Tetragonal NbMoCu from first principles

NbMoCu was built from TiMoCu (P4/nmm; itself a constructed crystal) by replacing Ti by Nb.

Our DFT code relaxed the cell in r2SCAN, with our DFT code's soft PAW datasets, plane waves to 500 eV, Gaussian smearing of 0.1 eV. A copy was also relaxed with the hybrid HSE06 (our DFT code), PBEsol (our DFT code) and the machine-learned potential PET-OMat-S.

Computing times, on virtual CPUs of a shared AMD EPYC server
Method | k-points | One run
r2SCAN (our DFT code) | 12×12×4 | 50 s on 1 CPU
PBEsol (our DFT code) | 12×12×4 | 33 s on 1 CPU
TM (VASP) | 12×12×4 | not given
r2SCAN (our DFT code, second run) | 12×12×4 | 26 s on 1 CPU
HSE06 (our DFT code) | 10×10×3 | 30 s on 4 CPUs
PET-OMat-S | n/a | under 1 s on 1 CPU
One run is the wall time to compute the 6-atom cell from scratch, at fixed geometry with those k-points, plus any analysis of its bands, orbitals and charges, which differs between methods.

HSE06 tends to make a metal's bands too wide and its moments too large, so a GGA is often nearer to measurement. The density of states is a broadened average over interpolated bands, and can be 20% or more from the value at the Fermi level itself.

Tetragonal, P4/nmm (No. 129, origin choice 1), with a = 3.208 Å, c = 8.856 Å
Nb 2c (1/2, 0, 0.234)
Cu 2c (0, 1/2, 0.069)
Mo 2c (0, 1/2, 0.413)

Formation energy (eV/atom): r2SCAN gives 0.056, HSE06 gives 0.076, PBEsol gives 0.059, PET-OMat-S gives 0.055
Volume per atom (Å³): r2SCAN gives 15.19, HSE06 gives 15.15, PBEsol gives 14.89, PET-OMat-S gives 15.46
Bulk modulus (GPa): PBEsol gives 212, PET-OMat-S gives 187
Density of states at E_F (states/eV per atom): r2SCAN gives 0.75, HSE06 gives 0.53, PBEsol gives 0.82
Shear modulus (GPa): PBEsol gives 61, PET-OMat-S gives 54
Debye temperature from elasticity (K): PBEsol gives 347, PET-OMat-S gives 331
Highest phonon at Γ (cm⁻¹): r2SCAN gives 254, PBEsol gives 253, PET-OMat-S gives 237

It has no band gap in r2SCAN, and the states at the Fermi level are mainly Nb d and Mo d. It has none in HSE06 either.

At 0 K, r2SCAN finds no imaginary vibration at the zone centre, though HSE06 finds it unstable against strain. In r2SCAN it is unstable against its elements.